Relaxed structures: Fm-3m Li2O(111) on R-3m Ba3V2O8(0001)

3 cells of Li2O(111) on 1 of Ba3V2O8(0001), with [11-2] along [1-210]; the film is strained by +2.9% and +2.9% in the plane and −1.2% along its normal. The learned potential PET-MAD placed the film on the substrate, for up to three pairs of terminations. DFT then relaxed up to 6 Å on each side of the interface, with the rest of the substrate held and the rest of the film rigid, and the same atoms of each slab alone.

The interface (9 Ba, 42 Li, 45 O and 6 V atoms), relaxed in r2SCAN+rVV10:
102
Lattice="5.7508 0 0 -2.8754 4.9803 0 0 0 51.2" pbc="T T F"
Ba -2.87 4.979 6.631
O 2.853 0.064 7.08
O 4.268 2.442 7.09
O 1.503 2.477 7.093
V 2.876 1.658 7.681
O 2.874 4.974 9.098
Ba 0.001 3.327 9.171
O 2.877 1.642 9.393
V 0 0 10.808
O 0 1.615 11.375
O -1.476 4.173 11.375
O 1.476 4.173 11.375
Ba 2.875 1.66 11.949
Ba 0 3.32 13.581
O 1.399 0.808 14.155
O 4.352 0.808 14.155
O 2.875 3.365 14.155
V 0 0 14.738
O 0 3.32 16.183
Ba 2.875 1.66 16.312
O 0 0 16.442
V 0 3.32 17.887
O -1.399 2.512 18.47
O 1.399 2.512 18.47
O 0 4.936 18.47
Ba 0 0 19.044
Ba 2.875 1.66 20.676
O 0 1.705 21.25
O -1.399 4.128 21.25
O 1.399 4.128 21.25
V 0.001 3.32 21.832
O 3.094 1.645 23.307
Ba 2.774 4.979 23.372
O 0.08 3.327 23.519
V 2.912 1.658 24.995
O 1.473 0.853 25.444
O 2.858 3.279 25.552
O 4.257 0.837 25.705
Ba -0.158 3.32 26.212
Li 0.203 0.03 26.58
Li 4.354 0.626 27.993
Li 1.749 2.14 28.073
O 0.55 0.656 28.353
O 0.802 3.839 28.446
O 3.509 2.129 28.545
Li 2.792 3.868 29.01
Li 2.447 0.309 29.076
Li -0.405 2.327 29.115
Li 0.593 0.592 30.394
Li 3.475 2.133 30.414
Li 0.771 3.847 30.399
O 2.548 0.501 31.03
O 2.596 3.867 31.042
O -0.293 2.202 31.051
Li 4.49 0.531 31.706
Li 1.607 2.181 31.708
Li -1.256 3.851 31.666
Li 2.573 0.528 32.993
Li -0.302 2.188 32.993
Li 2.573 3.849 32.993
O 4.49 0.528 33.644
O 1.615 2.188 33.644
O -1.26 3.849 33.644
Li 0.656 0.528 34.295
Li 3.532 2.188 34.295
Li 0.656 3.849 34.295
Li 4.49 0.528 35.598
Li 1.615 2.188 35.598
Li -1.26 3.849 35.598
O 0.656 0.528 36.249
O 3.532 2.188 36.249
O 0.656 3.849 36.249
Li 2.573 0.528 36.9
Li -0.302 2.188 36.9
Li 2.573 3.849 36.9
Li 0.656 0.528 38.203
Li 3.532 2.188 38.203
Li 0.656 3.849 38.203
O 2.573 0.528 38.854
O -0.302 2.188 38.854
O 2.573 3.849 38.854
Li 4.49 0.528 39.505
Li 1.615 2.188 39.505
Li -1.26 3.849 39.505
Li 2.574 0.528 40.796
Li -0.301 2.188 40.796
Li 2.574 3.848 40.796
O 4.495 0.528 41.437
O 1.619 2.188 41.437
O -1.256 3.849 41.437
Li 0.655 0.527 42.08
Li 3.53 2.187 42.08
Li 0.655 3.847 42.08
Li 4.493 0.53 43.376
Li 1.617 2.191 43.376
Li -1.258 3.851 43.376
O 0.657 0.527 44.024
O 3.532 2.187 44.024
O 0.657 3.847 44.024
Li 2.571 0.528 44.63
Li -0.304 2.188 44.63
Li 2.571 3.848 44.63

The strained slab of Fm-3m Li2O(111) alone (42 Li and 21 O atoms), relaxed in r2SCAN+rVV10:
63
Lattice="5.7508 0 0 -2.8754 4.9803 0 0 0 30.24" pbc="T T F"
Li 4.488 0.528 6.717
Li 1.613 2.188 6.717
Li -1.262 3.848 6.717
O 0.654 0.528 7.319
O 3.53 2.188 7.319
O 0.654 3.849 7.319
Li 2.571 0.528 7.973
Li -0.304 2.189 7.973
Li 2.571 3.849 7.973
Li 0.654 0.529 9.275
Li 3.53 2.189 9.275
Li 0.654 3.849 9.275
O 2.571 0.529 9.921
O -0.304 2.189 9.921
O 2.571 3.849 9.921
Li 4.487 0.529 10.568
Li 1.612 2.189 10.568
Li -1.263 3.85 10.568
Li 2.57 0.53 11.864
Li -0.305 2.19 11.864
Li 2.57 3.85 11.864
O 4.487 0.53 12.515
O 1.612 2.19 12.515
O -1.263 3.85 12.515
Li 0.654 0.53 13.166
Li 3.529 2.19 13.166
Li 0.654 3.85 13.166
Li 4.487 0.53 14.469
Li 1.612 2.19 14.469
Li -1.263 3.85 14.469
O 0.654 0.53 15.12
O 3.529 2.19 15.12
O 0.654 3.85 15.12
Li 2.57 0.53 15.771
Li -0.305 2.19 15.771
Li 2.57 3.85 15.771
Li 0.654 0.53 17.074
Li 3.529 2.19 17.074
Li 0.654 3.85 17.074
O 2.57 0.53 17.725
O -0.305 2.19 17.725
O 2.57 3.85 17.725
Li 4.487 0.53 18.376
Li 1.612 2.19 18.376
Li -1.263 3.85 18.376
Li 2.572 0.529 19.667
Li -0.304 2.189 19.667
Li 2.572 3.85 19.667
O 4.492 0.53 20.308
O 1.617 2.19 20.308
O -1.259 3.85 20.308
Li 0.652 0.528 20.951
Li 3.527 2.188 20.951
Li 0.652 3.849 20.951
Li 4.49 0.532 22.247
Li 1.615 2.192 22.247
Li -1.261 3.852 22.247
O 0.654 0.529 22.895
O 3.53 2.189 22.895
O 0.654 3.849 22.895
Li 2.568 0.529 23.501
Li -0.307 2.189 23.501
Li 2.568 3.85 23.501
